Relaxed structures from a DFT study of interstitial O near the interface of amorphous SiO2 on amorphous InGaZnO4

They can include metastable forms and reference structures, such as a clean host or a free molecule. Learned potentials proposed many of the starting structures, and made any amorphous part.

A periodic cell (Ga20In20O151Si35Zn20, charge +1, net moment 1 μB), relaxed in r2SCAN:
246
Lattice="11 0 0 0 11 0 0 0 26.3236" pbc="T T T"
Zn 8.562 1.874 0.036
O 6.904 4.501 0.063
O 7.589 9.969 0.148
Si 9.289 10.018 0.057
O 4.657 10.241 0.127
O 6.567 1.821 0.236
O 9.753 0.515 0.275
O 4.605 3.795 0.512
O 1.557 7.464 0.524
Zn 0.467 5.787 0.575
Ga 6.194 0.101 0.721
O 2.145 2.498 0.72
O 1.998 10.379 0.803
In 5.433 5.812 0.933
O 9.556 6.069 0.966
O 6.678 7.472 1.136
O 9.986 9.062 1.185
O 9.668 3.645 1.621
O 8.622 2.872 1.905
Zn 3.075 3.875 1.947
In 8.655 7.585 1.942
Ga 0.943 8.752 1.88
In 1.871 0.993 2.184
O 1.24 4.849 2.224
O 6.077 10.796 2.5
O 4.37 5.404 2.686
Zn 4.636 9.366 2.696
O 2.721 8.452 2.836
Ga 0.021 3.702 2.993
O 10.943 7.514 3.084
O 0.306 1.956 3.208
O 5.986 2.836 3.163
O 0.743 10.252 3.167
O 3.51 10.933 3.27
O 3.06 2.542 3.444
Zn 7.78 2.396 3.679
Zn 3.708 6.99 3.73
O 8.175 8.557 3.708
Ga 5.604 4.522 3.804
O 7.089 5.61 3.925
Zn 7.388 10.277 3.915
In 5.014 1.184 4.006
Zn 0.839 6.046 3.988
Ga 2.273 9.842 4.148
O 5.176 8.211 4.243
O 8.587 0.785 4.309
O 10.407 4.542 4.519
In 10.684 0.613 4.709
In 9.979 8.23 4.817
Zn 6.861 7.402 4.902
O 2.487 6.17 4.956
Ga 2.615 2.241 5.224
O 6.125 10.873 5.281
O 1.794 0.595 5.386
O 4.817 4.595 5.463
In 8.421 4.955 5.453
O 7.352 3.128 5.564
O 2.717 9.037 5.706
O 10.674 9.844 5.819
O 4.322 1.926 5.92
O 8.64 6.978 5.873
Zn 5.028 9.295 5.986
O 0.25 7.007 6.077
O 10.166 1.879 6.34
O 1.911 3.607 6.276
Ga 3.213 5.016 6.309
In 7.997 1.247 6.449
Zn 10.928 3.671 6.424
Ga 1.949 7.557 6.53
Ga 5.647 3.498 6.758
O 6.242 7.927 6.944
O 9.503 4.785 7.303
In 2.024 10.503 7.257
O 8.227 10.458 7.436
O 3.086 6.427 7.459
Ga 10.062 6.638 7.505
O 6.178 1.826 7.628
O 6.662 4.899 7.619
O 4.268 10.143 7.598
Ga 4.547 0.956 7.687
Zn 10.094 9.809 7.695
O 4.048 3.93 7.917
Ga 7.549 8.81 7.901
O 2.777 1.3 8.152
O 1.587 8.627 8.16
O 9.253 8.109 8.302
Zn 10.407 1.666 8.402
Zn 5.673 6.606 8.37
O 0.365 0.009 8.489
O 8.531 2.222 8.471
Ga 2.441 3.057 8.477
Ga 7.984 4.027 8.634
O 0.593 3.275 8.737
O 0.415 6.154 8.761
In 2.311 6.987 9.414
Ga 6.826 1.476 9.452
O 4.375 7.642 9.506
O 6.872 9.105 9.603
O 5.043 0.727 9.695
Ga 10.803 4.695 9.668
In 4.789 9.618 9.779
O 6.65 3.31 9.932
Zn 4.87 4.13 9.889
O 8.968 4.931 9.926
Zn 0.954 9.681 10.017
O 3.159 3.046 10.26
O 6.278 6.084 10.411
O 3.49 5.57 10.587
O 2.863 10.137 10.749
O 10.32 10.358 10.846
O 7.685 0.7 10.874
In 8.381 9.624 10.936
In 3.161 1.141 11.009
O 1.396 8.024 11.084
Ga 7.931 5.859 11.219
O 0.555 4.991 11.326
Ga 4.789 6.744 11.327
O 9.778 2.542 11.403
Zn 2.38 4.282 11.547
O 8.955 7.325 11.655
Ga 10.583 0.921 11.828
In 7.751 2.661 11.849
O 1.282 1.628 11.963
O 4.782 8.52 12.038
O 5.707 2.513 12.34
In 0.152 6.927 12.349
Zn 10.579 3.855 12.61
O 7.607 4.659 12.582
In 2.711 8.95 12.745
O 7.59 9.486 12.856
O 3.607 1.121 13.08
O 4.581 5.74 13.074
O 9.927 0.078 13.399
O 2.197 6.885 13.38
Si 5.118 1.55 13.542
O 2.467 4.188 13.473
Ga 5.767 9.209 13.541
O 10.221 5.521 13.623
Zn 8.518 7.896 13.567
O 5.938 0.146 13.658
O 10.414 8.412 13.675
O 1.371 10.19 13.745
Zn 7.916 0.214 13.759
In 5.965 4.243 13.909
Si 3.128 5.648 13.899
In 1.901 2.047 14.003
O 8.219 2.119 14.012
O 10.857 2.703 14.136
Si 10.837 9.908 14.132
O 6.636 7.755 14.402
O 4.082 9.219 14.51
O 5.116 2.552 14.782
Si 9.47 2.567 14.978
Si 9.765 5.476 15.176
O 8.66 6.671 15.404
O 9.099 4.05 15.532
O 3.439 5.691 15.484
O 6.371 5.308 15.555
Si 7.005 6.746 15.634
O 10.359 10.039 15.69
O 2.078 2.027 15.982
O 0.061 5.719 16.092
Si 4.053 9.697 16.081
O 9.721 1.558 16.21
O 5.381 10.597 16.27
O 2.74 10.527 16.492
O 7.892 10.775 16.464
Si 9.499 0.015 16.646
O 4.38 3.755 17.03
Si 3.602 5.146 17.009
Si 2.465 1.007 17.14
O 6.662 7.43 17.054
O 4.22 8.466 17.102
Si 6.506 0.198 17.24
O 6.314 1.799 17.368
O 2.102 4.994 17.62
Si 0.581 5.537 17.6
Si 4.961 2.545 17.9
Si 5.269 7.518 17.884
O 3.793 1.428 17.988
O 4.476 6.12 17.974
O 1.278 0.917 18.236
O 9.927 10.755 18.171
O 0.53 7.014 18.271
O 10.591 4.547 18.42
O 6.445 10.561 18.733
Si 10.912 0.711 19.041
O 10.064 2.075 19.244
O 5.731 8.102 19.336
O 5.356 3.127 19.368
O 2.562 8.128 19.589
Si 10.345 3.588 19.695
Si 1.117 7.399 19.711
Si 5.842 9.633 19.905
O 4.31 9.977 20.328
O 3.122 4.054 20.41
O 0.234 0.053 20.474
O 0.127 8.415 20.491
O 0.662 3.522 20.619
Si 4.704 3.876 20.619
O 9.121 4.143 20.626
O 1.311 6.05 20.572
O 5.274 5.381 20.843
Si 3.292 8.841 20.854
Si 1.761 4.589 21.063
Si 0.571 9.737 21.329
O 6.685 9.82 21.27
O 4.001 7.661 21.733
O 2.143 9.594 21.709
O 4.97 3.008 21.959
Si 4.975 6.413 22.05
Si 8.831 3.968 22.204
O 7.571 2.996 22.446
O 6.424 6.989 22.433
O 1.892 4.695 22.671
O 10.785 9.814 22.723
O 8.855 8.018 22.793
Si 6.709 10.382 22.806
O 6.063 0.863 22.939
Si 6.12 2.466 22.939
O 10.195 3.466 22.924
O 8.499 5.392 22.963
Si 7.819 6.857 23.181
O 8.291 10.581 23.16
O 4.34 5.548 23.3
Si 9.395 9.431 23.397
Si 2.906 5.015 23.871
O 6.008 9.393 23.858
O 5.803 3.048 24.43
Si 10.557 3.452 24.504
O 2.951 3.632 24.743
O 0.69 2.345 24.814
O 2.354 6.273 24.756
O 7.556 6.885 24.801
O 9.644 9.281 24.985
O 2.926 0.872 25.144
O 2.798 9.037 25.068
O 9.062 3.193 25.151
O 10.868 4.915 25.176
Si 2.204 2.338 25.419
In 8.694 5.268 25.618
In 6.183 8.414 25.608
Si 2.75 7.527 25.704
Si 3.078 10.42 25.904
Si 5.895 3.245 26.025
O 4.314 7.256 26.174

A periodic cell (Ga20In20O151Si35Zn20, charge +2), relaxed in r2SCAN:
246
Lattice="11 0 0 0 11 0 0 0 26.3236" pbc="T T T"
O 6.821 4.47 0.069
Si 9.323 10.021 0.122
O 7.655 10.027 0.158
O 4.637 10.22 0.221
O 6.657 1.836 0.419
Zn 0.482 5.69 0.402
O 9.858 0.509 0.577
Zn 8.703 2.101 0.58
O 1.903 2.291 0.59
O 4.545 3.663 0.643
O 1.62 7.346 0.558
Ga 6.22 0.092 0.74
O 1.906 10.225 0.706
O 9.613 5.984 0.841
In 5.465 5.779 1.086
O 6.727 7.451 1.124
O 10.014 8.972 1.154
In 0.78 0.748 1.544
Zn 2.775 3.618 1.756
In 8.704 7.428 1.915
Ga 0.983 8.603 1.889
O 9.035 3.182 2.136
O 1.032 4.669 2.073
O 6.126 10.716 2.516
Zn 4.553 9.461 2.629
O 4.174 5.503 2.663
Ga 10.669 3.612 2.822
O 2.738 8.546 2.831
O 10.99 7.411 3.078
O 0.627 10.203 3.099
O 0.443 1.98 3.177
O 5.917 2.794 3.216
O 7.971 5.513 3.297
O 3.572 0.049 3.358
Zn 7.796 2.677 3.498
O 3.183 3.095 3.626
O 6.666 5.856 3.558
O 8.208 8.569 3.609
Ga 4.77 4.119 3.738
Zn 0.914 5.84 3.779
Zn 3.66 7.069 3.762
Zn 7.579 10.335 3.808
In 5.191 1.052 4.086
Ga 2.23 10.05 4.07
O 8.556 0.972 4.206
O 5.144 8.271 4.306
O 10.507 4.481 4.501
In 10.637 0.7 4.663
In 9.97 8.186 4.752
Zn 6.809 7.533 4.884
O 2.406 6.185 4.955
Ga 2.615 2.235 5.146
O 1.711 0.645 5.369
In 8.583 4.927 5.414
O 6.363 10.832 5.35
O 7.362 3.265 5.544
O 4.832 4.71 5.481
O 2.524 9.109 5.635
O 8.449 6.932 5.662
O 10.312 9.936 5.716
O 4.296 1.854 5.873
Zn 5.073 9.361 5.987
O 0.134 7.088 6.149
In 7.968 1.277 6.344
O 10.13 1.944 6.318
Ga 3.202 5.042 6.326
O 1.965 3.568 6.355
Zn 10.991 3.703 6.407
Ga 1.884 7.58 6.453
Ga 5.745 3.64 6.742
O 6.301 8.021 6.958
In 2.077 10.537 7.242
O 9.562 4.868 7.319
O 2.996 6.47 7.43
O 4.286 10.189 7.537
O 6.209 1.934 7.558
Zn 10.057 9.913 7.632
Ga 4.598 1.018 7.663
O 6.697 4.995 7.696
Ga 10.132 6.675 7.656
O 8.159 10.681 7.715
O 4.099 3.972 7.908
Ga 7.55 8.95 7.937
O 2.83 1.302 8.221
O 9.243 8.185 8.219
O 1.591 8.674 8.178
Zn 10.417 1.71 8.345
O 0.376 0.055 8.419
Ga 2.471 3.084 8.418
Zn 5.799 6.672 8.43
O 8.571 2.299 8.472
O 0.62 3.292 8.746
Ga 8.014 4.08 8.661
O 0.434 6.195 8.891
Ga 6.964 1.452 9.363
In 2.363 7.031 9.399
O 4.428 7.663 9.469
O 5.165 0.722 9.618
Ga 10.837 4.672 9.72
O 6.893 9.043 9.666
Zn 4.914 4.138 9.842
In 4.825 9.639 9.77
O 6.691 3.292 9.934
O 9.004 4.976 9.949
Zn 0.977 9.665 9.948
O 3.198 3.082 10.231
O 6.306 6.094 10.451
O 3.514 5.61 10.578
O 2.901 10.152 10.696
O 10.358 10.36 10.779
O 7.755 0.706 10.881
In 3.157 1.16 10.908
In 8.432 9.593 10.949
O 1.437 8.056 11.105
Ga 7.962 5.887 11.249
Ga 4.808 6.747 11.35
O 9.816 2.575 11.39
O 0.589 4.979 11.37
Zn 2.434 4.299 11.534
O 8.984 7.358 11.67
Ga 10.599 0.928 11.763
In 7.783 2.692 11.811
O 1.298 1.623 11.913
O 4.789 8.523 12.043
O 5.754 2.528 12.367
In 0.207 6.923 12.366
Zn 10.622 3.854 12.647
O 7.642 4.669 12.595
In 2.724 8.97 12.742
O 7.609 9.481 12.874
O 3.634 1.103 12.994
O 4.593 5.726 13.083
O 9.931 0.071 13.325
O 2.222 6.88 13.399
Si 5.12 1.527 13.514
O 2.479 4.171 13.458
O 10.243 5.529 13.634
Zn 8.554 7.901 13.604
Ga 5.771 9.193 13.556
O 5.951 0.135 13.66
Zn 7.93 0.23 13.689
O 10.45 8.425 13.663
O 1.382 10.238 13.733
In 1.915 1.998 13.947
In 5.989 4.248 13.896
Si 3.137 5.624 13.911
O 8.227 2.11 13.991
O 10.869 2.67 14.142
Si 10.845 9.932 14.107
O 6.653 7.733 14.389
O 4.089 9.218 14.514
O 5.094 2.55 14.747
Si 9.469 2.553 14.975
Si 9.775 5.465 15.185
O 8.671 6.669 15.403
O 9.089 4.04 15.503
O 3.453 5.633 15.493
O 6.391 5.287 15.552
Si 7.013 6.732 15.638
O 10.335 10.064 15.648
O 2.195 2.014 15.913
O 0.058 5.674 16.118
Si 4.052 9.678 16.096
O 9.693 1.554 16.214
O 5.377 10.581 16.287
O 2.73 10.502 16.495
O 7.883 10.748 16.502
Si 9.486 0.007 16.651
Si 3.603 5.096 17.025
O 6.648 7.412 17.049
Si 2.48 0.999 17.111
O 4.417 3.721 17.072
O 4.21 8.438 17.103
Si 6.498 0.165 17.278
O 6.308 1.768 17.411
O 2.099 4.925 17.621
Si 0.581 5.482 17.628
Si 5.256 7.487 17.892
O 3.783 1.395 18.003
Si 4.96 2.506 17.963
O 4.465 6.09 17.978
O 1.238 0.992 18.136
O 9.953 10.727 18.158
O 0.546 6.962 18.285
O 10.583 4.502 18.452
O 6.422 10.521 18.764
Si 10.931 0.702 19.014
O 10.046 2.032 19.269
O 5.724 8.057 19.342
O 5.321 3.047 19.452
O 2.57 8.05 19.628
Si 10.305 3.547 19.729
Si 1.106 7.358 19.734
Si 5.825 9.581 19.933
O 0.359 0.03 20.407
O 3.081 4.045 20.401
O 4.293 9.915 20.357
O 0.117 8.402 20.473
O 9.044 4.076 20.628
O 1.253 6.019 20.619
O 0.607 3.497 20.677
Si 4.648 3.82 20.683
O 5.271 5.305 20.905
Si 3.294 8.767 20.896
Si 1.725 4.558 21.088
Si 0.589 9.718 21.304
O 6.662 9.743 21.304
O 2.137 9.51 21.749
O 4.018 7.599 21.777
O 4.823 2.964 22.052
Si 4.994 6.353 22.102
Si 8.73 3.923 22.204
O 7.401 3.064 22.496
O 6.446 6.943 22.47
O 1.898 4.641 22.691
O 10.753 9.869 22.658
Si 6.681 10.35 22.823
O 6 0.816 22.905
O 10.028 3.284 22.924
O 8.873 8.037 22.894
Si 6.003 2.416 23.006
O 8.543 5.377 22.965
O 8.258 10.598 23.148
Si 7.853 6.838 23.213
O 4.352 5.488 23.353
Si 9.4 9.497 23.402
Si 2.915 4.924 23.893
O 6.015 9.38 23.921
O 5.705 2.87 24.548
Si 10.493 3.279 24.471
O 0.659 2.16 24.642
O 2.93 3.515 24.741
O 2.367 6.149 24.825
O 7.586 6.825 24.827
O 9.749 9.511 24.983
O 2.917 0.742 25.085
O 10.865 4.748 25.074
O 2.885 8.916 25.074
Si 2.152 2.191 25.293
O 9.079 3.013 25.284
In 8.661 5.134 25.594
In 6.215 8.336 25.624
Si 2.815 7.418 25.739
Si 3.087 10.321 25.895
Si 5.846 3.164 26.13
O 4.373 7.157 26.2

A periodic cell (Ga20In20O151Si35Zn20, charge +2), relaxed in r2SCAN:
246
Lattice="11 0 0 0 11 0 0 0 26.3236" pbc="T T T"
Si 9.318 10.036 0.127
O 7.652 10.029 0.171
O 4.634 10.22 0.233
O 6.656 1.828 0.435
Zn 0.42 5.722 0.46
O 9.852 0.516 0.612
Zn 8.688 2.103 0.621
O 1.898 2.311 0.63
O 1.598 7.344 0.558
O 4.549 3.627 0.665
O 1.894 10.226 0.746
Ga 6.215 0.089 0.781
O 9.533 5.965 0.946
In 5.464 5.735 1.075
O 10.006 8.971 1.149
O 6.655 7.482 1.168
In 0.773 0.765 1.571
Zn 2.754 3.658 1.792
In 8.636 7.491 1.917
Ga 0.995 8.61 1.889
O 0.993 4.691 2.098
O 8.979 3.235 2.152
O 6.139 10.646 2.541
O 4.117 5.463 2.643
Zn 4.581 9.401 2.656
Ga 10.612 3.651 2.836
O 2.746 8.524 2.846
O 6.694 5.034 2.961
O 0.019 7.442 3.09
O 0.612 10.207 3.143
O 0.405 2.017 3.18
O 5.827 2.617 3.236
O 3.571 0.019 3.345
Zn 7.708 2.738 3.48
O 7.507 5.918 3.618
O 8.254 8.615 3.632
O 3.142 3.13 3.658
Ga 4.801 4.067 3.699
Zn 0.919 5.864 3.787
Zn 3.689 7.03 3.758
Zn 7.63 10.381 3.815
Ga 2.24 10.034 4.07
In 5.182 0.933 4.175
O 8.545 1.041 4.201
O 5.184 8.212 4.331
O 10.435 4.557 4.495
In 10.637 0.738 4.668
In 10.042 8.275 4.747
Zn 6.927 7.621 4.926
O 2.414 6.193 4.969
Ga 2.614 2.237 5.159
O 1.699 0.648 5.381
O 4.871 4.707 5.444
O 6.423 10.768 5.401
O 7.383 3.316 5.499
In 8.534 5.023 5.482
O 2.545 9.13 5.649
O 8.58 7.04 5.781
O 10.09 10.047 5.755
O 4.269 1.807 5.901
Zn 5.076 9.303 6.013
O 0.184 7.2 6.164
In 8.003 1.31 6.325
O 10.159 2.007 6.302
Ga 3.238 5.048 6.305
O 1.983 3.584 6.373
Zn 0.003 3.782 6.354
Ga 1.939 7.595 6.471
Ga 5.777 3.659 6.729
O 6.327 8.034 7.011
O 9.614 4.917 7.327
In 2.125 10.571 7.259
O 3.03 6.465 7.438
O 6.252 1.967 7.502
O 4.303 10.193 7.537
Ga 10.101 6.77 7.607
Ga 4.657 1.018 7.692
O 6.755 5.009 7.67
Zn 10.028 10.007 7.687
O 4.15 3.993 7.903
O 8.035 10.806 7.898
Ga 7.535 8.998 7.998
O 1.652 8.715 8.204
O 2.883 1.319 8.291
Zn 10.508 1.795 8.31
O 9.253 8.29 8.269
O 0.404 0.106 8.403
O 8.646 2.314 8.448
Ga 2.522 3.118 8.421
Zn 5.807 6.665 8.435
Ga 8.017 4.055 8.679
O 0.681 3.352 8.775
O 0.4 6.296 8.883
Ga 7.125 1.293 9.274
In 2.364 7.043 9.402
O 4.442 7.652 9.483
O 5.281 0.681 9.572
Ga 10.835 4.75 9.67
O 6.899 8.977 9.733
In 4.844 9.628 9.785
O 6.739 3.204 9.895
Zn 4.984 4.098 9.868
O 8.996 4.984 9.947
Zn 1.003 9.658 9.94
O 3.26 3.099 10.246
O 6.256 5.988 10.456
O 3.454 5.632 10.592
O 2.928 10.155 10.696
O 10.376 10.332 10.747
O 7.827 0.649 10.905
In 3.138 1.167 10.878
In 8.477 9.505 10.978
O 1.444 8.068 11.127
Ga 7.938 5.858 11.249
Ga 4.779 6.725 11.35
O 9.797 2.56 11.377
O 0.563 4.986 11.352
Zn 2.408 4.293 11.52
Ga 10.58 0.912 11.721
O 8.952 7.333 11.683
In 7.756 2.661 11.77
O 1.281 1.615 11.877
O 4.782 8.495 12.055
O 5.732 2.513 12.344
In 0.225 6.907 12.377
Zn 10.587 3.849 12.615
O 7.641 4.633 12.591
In 2.722 8.97 12.748
O 7.612 9.448 12.899
O 3.613 1.091 12.973
O 4.58 5.693 13.082
O 9.921 0.056 13.289
O 2.45 4.155 13.447
O 2.217 6.868 13.409
Si 5.1 1.506 13.49
O 5.935 0.113 13.618
Zn 7.918 0.222 13.62
O 10.242 5.516 13.637
Zn 8.549 7.867 13.632
O 10.442 8.415 13.646
Ga 5.762 9.168 13.561
O 1.369 10.24 13.733
In 1.889 1.981 13.921
In 5.984 4.219 13.888
Si 3.123 5.599 13.908
O 8.203 2.086 13.973
O 10.845 2.657 14.113
Si 10.829 9.925 14.091
O 6.628 7.699 14.391
O 4.077 9.213 14.517
O 5.09 2.519 14.731
Si 9.448 2.531 14.952
Si 9.761 5.439 15.184
O 8.653 6.644 15.398
O 9.065 4.015 15.483
O 3.432 5.609 15.491
O 6.38 5.253 15.551
Si 6.992 6.7 15.64
O 10.301 10.05 15.626
O 2.199 2 15.885
O 0.029 5.642 16.136
Si 4.039 9.671 16.101
O 9.678 1.537 16.194
O 5.364 10.577 16.285
O 2.715 10.491 16.503
O 7.867 10.732 16.524
Si 9.468 10.994 16.643
Si 3.58 5.073 17.023
Si 2.468 0.998 17.1
O 4.407 3.705 17.061
O 6.628 7.378 17.05
O 4.2 8.428 17.103
Si 6.481 0.152 17.288
O 6.295 1.755 17.426
O 2.077 4.89 17.62
Si 0.561 5.453 17.643
Si 5.234 7.465 17.891
O 3.766 1.39 18
Si 4.946 2.499 17.965
O 4.434 6.074 17.975
O 1.216 1.02 18.112
O 9.957 10.719 18.145
O 0.54 6.936 18.295
O 10.564 4.483 18.48
O 6.393 10.501 18.77
Si 10.926 0.699 19.006
O 10.028 2.015 19.289
O 5.704 8.03 19.341
O 5.298 3.055 19.449
O 2.558 8.014 19.649
Si 1.087 7.336 19.747
Si 10.289 3.528 19.759
Si 5.808 9.551 19.937
O 0.383 0.017 20.384
O 3.07 4.07 20.409
O 4.277 9.887 20.368
O 0.099 8.395 20.468
O 1.206 6.003 20.646
O 0.6 3.472 20.696
Si 4.636 3.827 20.687
O 9.033 4.058 20.667
O 5.278 5.303 20.922
Si 3.28 8.741 20.913
Si 1.706 4.548 21.107
Si 0.579 9.71 21.297
O 6.654 9.692 21.303
O 4.01 7.582 21.8
O 2.12 9.486 21.759
O 4.807 2.96 22.046
Si 4.992 6.342 22.127
Si 8.712 3.922 22.246
O 7.383 3.062 22.542
O 6.435 6.938 22.517
O 10.729 9.885 22.638
O 1.886 4.619 22.709
O 5.977 0.791 22.832
Si 6.662 10.328 22.812
O 8.871 8.038 22.918
Si 5.977 2.385 22.997
O 10.018 3.301 22.967
O 8.522 5.379 23.004
O 8.235 10.593 23.145
Si 7.847 6.846 23.255
O 4.346 5.468 23.369
Si 9.39 9.509 23.405
Si 2.901 4.927 23.907
O 5.995 9.381 23.929
O 5.638 2.76 24.548
Si 10.479 3.299 24.515
O 0.653 2.19 24.684
O 2.918 3.537 24.782
O 2.343 6.174 24.8
O 7.597 6.861 24.872
O 9.757 9.556 24.982
O 2.896 0.752 25.129
O 10.828 4.78 25.124
O 2.868 8.927 25.102
Si 2.145 2.211 25.335
O 9.075 3.014 25.328
In 8.64 5.139 25.635
In 6.171 8.347 25.644
Si 2.797 7.416 25.74
Si 3.078 10.328 25.928
Si 5.821 3.127 26.109
O 4.351 7.138 26.199
O 6.767 4.464 26.266

A periodic cell (Ga20In20O151Si35Zn20, charge +2), relaxed in r2SCAN:
246
Lattice="11 0 0 0 11 0 0 0 26.3236" pbc="T T T"
Si 9.331 10.088 0.115
O 4.741 10.289 0.113
O 7.639 9.983 0.19
O 6.751 1.895 0.415
Zn 8.787 2.075 0.352
O 9.779 0.551 0.526
Zn 0.482 5.798 0.54
O 1.577 7.479 0.5
O 4.68 3.746 0.575
O 2.167 2.492 0.722
Ga 6.282 0.151 0.75
O 2.077 10.388 0.803
In 5.444 5.802 0.917
O 9.573 6.07 0.927
O 6.642 7.499 1.159
O 10.023 9.039 1.169
O 9.386 3.438 1.79
Zn 3.075 3.852 1.937
In 8.638 7.584 1.866
Ga 0.944 8.729 1.853
In 1.884 0.976 2.176
O 1.203 4.798 2.171
O 6.065 10.784 2.521
O 8.348 3.837 2.648
O 4.331 5.407 2.669
Zn 4.634 9.35 2.657
O 2.757 8.429 2.822
Ga 10.938 3.65 2.878
O 10.997 7.478 3.06
O 0.327 1.93 3.203
O 5.875 2.799 3.216
O 0.747 10.215 3.153
O 3.5 10.904 3.308
O 3.034 2.528 3.457
Zn 7.671 2.352 3.655
Zn 3.723 6.983 3.748
O 8.176 8.528 3.669
Ga 5.526 4.507 3.805
Zn 0.893 5.97 3.888
Zn 7.398 10.243 3.882
O 6.967 5.639 3.967
In 4.984 1.132 4.059
Ga 2.264 9.79 4.131
O 8.55 0.805 4.243
O 5.178 8.23 4.281
O 10.497 4.505 4.486
In 10.656 0.593 4.665
In 9.988 8.172 4.754
Zn 6.859 7.391 4.926
O 2.473 6.158 4.963
Ga 2.567 2.214 5.218
In 8.487 4.885 5.247
O 6.2 10.873 5.316
O 1.73 0.578 5.415
O 4.758 4.543 5.473
O 7.308 3.134 5.6
O 2.667 9.021 5.716
O 8.634 6.9 5.793
O 10.521 9.839 5.765
O 4.252 1.847 5.947
Zn 5.042 9.295 5.999
O 0.216 7.01 6.083
O 10.111 1.851 6.32
O 1.885 3.564 6.32
Ga 3.176 4.987 6.323
In 7.935 1.216 6.42
Zn 10.899 3.647 6.382
Ga 1.919 7.525 6.513
Ga 5.657 3.515 6.765
O 6.254 7.934 6.952
O 9.443 4.75 7.242
In 2.028 10.492 7.257
O 3.054 6.412 7.461
Ga 10.008 6.595 7.465
O 6.149 1.834 7.637
Zn 10.056 9.791 7.646
O 4.269 10.136 7.591
O 8.183 10.512 7.565
Ga 4.527 0.956 7.708
O 6.581 4.907 7.699
O 4.017 3.904 7.92
Ga 7.529 8.826 7.934
O 1.569 8.63 8.179
O 2.761 1.253 8.257
O 9.225 8.088 8.255
Zn 10.371 1.65 8.358
Zn 5.653 6.601 8.372
O 8.513 2.223 8.476
Ga 2.408 3.038 8.467
O 0.324 10.988 8.467
Ga 7.978 4.037 8.594
O 0.378 6.132 8.735
O 0.561 3.239 8.755
Ga 6.848 1.459 9.438
In 2.282 6.963 9.401
O 4.357 7.63 9.497
O 6.862 9.057 9.649
O 5.068 0.696 9.711
Ga 10.782 4.679 9.658
Zn 4.87 4.127 9.845
In 4.779 9.598 9.788
O 8.947 4.934 9.909
O 6.652 3.284 9.953
Zn 0.929 9.64 9.967
O 3.154 3.049 10.258
O 6.249 6.064 10.431
O 3.458 5.575 10.582
O 2.836 10.114 10.734
O 10.322 10.339 10.829
O 7.7 0.692 10.897
In 3.128 1.125 10.941
In 8.386 9.583 10.949
O 1.365 8.018 11.075
Ga 7.914 5.863 11.201
O 0.531 4.986 11.32
Ga 4.761 6.736 11.324
O 9.786 2.539 11.399
Zn 2.366 4.275 11.531
O 8.93 7.335 11.66
Ga 10.579 0.908 11.808
In 7.763 2.687 11.83
O 1.272 1.613 11.943
O 4.763 8.516 12.037
O 5.728 2.525 12.375
In 0.147 6.918 12.357
Zn 10.588 3.852 12.615
O 7.621 4.669 12.584
In 2.691 8.955 12.733
O 7.581 9.481 12.883
O 3.604 1.101 13.025
O 4.557 5.726 13.068
O 9.899 0.062 13.369
O 2.185 6.883 13.377
Si 5.095 1.525 13.525
O 2.434 4.181 13.458
Ga 5.738 9.19 13.547
O 10.235 5.513 13.633
Zn 8.504 7.881 13.586
O 5.931 0.136 13.662
O 10.396 8.41 13.671
O 1.347 10.2 13.731
Zn 7.905 0.22 13.75
In 5.957 4.257 13.878
Si 3.104 5.633 13.897
In 1.897 2.029 13.969
O 8.206 2.115 14.008
O 10.845 2.683 14.123
Si 10.816 9.907 14.127
O 6.612 7.716 14.371
O 4.062 9.223 14.507
O 5.069 2.561 14.748
Si 9.459 2.564 14.976
Si 9.764 5.473 15.185
O 8.643 6.665 15.38
O 9.089 4.047 15.52
O 6.369 5.279 15.544
O 3.429 5.656 15.477
Si 6.988 6.725 15.624
O 10.343 10.049 15.68
O 2.147 2.034 15.94
O 0.038 5.723 16.121
Si 4.037 9.694 16.086
O 9.715 1.562 16.207
O 5.369 10.591 16.264
O 7.881 10.782 16.438
O 2.726 10.529 16.494
Si 9.486 0.021 16.648
O 4.397 3.74 17.043
Si 3.588 5.119 17.009
O 6.634 7.418 17.029
Si 2.464 1.016 17.13
O 4.2 8.456 17.093
Si 6.498 0.188 17.235
O 6.296 1.788 17.367
O 2.086 4.949 17.608
Si 0.578 5.53 17.626
Si 4.958 2.535 17.937
Si 5.246 7.505 17.879
O 3.777 1.427 18.003
O 4.453 6.109 17.963
O 1.232 0.976 18.168
O 9.909 10.772 18.173
O 0.574 7.009 18.285
O 10.579 4.557 18.453
O 6.462 10.538 18.716
Si 10.904 0.733 19.033
O 10.05 2.087 19.275
O 5.733 8.084 19.318
O 5.362 3.103 19.403
O 2.606 8.112 19.611
Si 10.337 3.599 19.735
Si 1.155 7.396 19.73
Si 5.868 9.61 19.897
O 4.345 9.975 20.328
O 0.298 0.057 20.434
O 3.132 4.036 20.406
O 0.166 8.421 20.495
O 0.665 3.527 20.642
O 1.335 6.045 20.591
Si 4.712 3.874 20.65
O 9.117 4.161 20.671
O 5.277 5.385 20.849
Si 3.333 8.84 20.871
Si 1.781 4.58 21.076
O 6.733 9.769 21.247
Si 0.614 9.752 21.318
O 2.181 9.601 21.712
O 4.056 7.676 21.759
O 4.971 3.043 22.015
Si 5.024 6.419 22.065
Si 8.838 3.993 22.253
O 6.49 6.977 22.422
O 7.557 3.058 22.521
O 1.944 4.679 22.68
O 10.823 9.867 22.703
O 6.074 0.85 22.828
Si 6.746 10.379 22.767
O 10.202 3.456 22.943
O 8.913 8.065 22.864
Si 6.122 2.445 22.967
O 8.559 5.427 23.04
O 8.321 10.627 23.111
Si 7.863 6.906 23.22
O 4.394 5.562 23.324
Si 9.441 9.512 23.407
O 6.067 9.404 23.846
Si 2.947 5.037 23.878
O 5.799 2.866 24.511
Si 10.602 3.442 24.512
O 2.378 6.316 24.721
O 0.748 2.34 24.803
O 2.994 3.678 24.789
O 7.58 6.944 24.833
O 9.723 9.482 24.995
O 2.993 0.899 25.14
O 2.864 9.066 25.065
O 9.13 3.173 25.203
O 10.924 4.912 25.159
Si 2.257 2.355 25.419
In 8.732 5.276 25.568
In 6.186 8.456 25.618
Si 2.779 7.552 25.687
Si 3.15 10.45 25.897
Si 5.971 3.216 26.072
O 4.332 7.263 26.175
O 6.913 4.547 26.293
